Relaxed crystal structures

Sm3ThN4 (Cmmm), relaxed in r2SCAN:
{"group": "Cmmm", "cell": {"a": 7.188, "b": 10.154, "c": 3.602}, "sites": [["Sm", "2a", 0, 0, 0], ["Sm", "4f", 0.25, 0.25, 0.5], ["Th", "2b", 0.5, 0, 0], ["N", "4h", 0.2549, 0, 0.5], ["N", "4i", 0, 0.2536, 0]]}

YHf3N4 (Pm-3m), relaxed in r2SCAN:
{"group": "Pm-3m", "cell": {"a": 4.606}, "sites": [["Y", "1a", 0, 0, 0], ["Hf", "3c", 0, 0.5, 0.5], ["N", "1b", 0.5, 0.5, 0.5], ["N", "3d", 0.5, 0, 0]]}
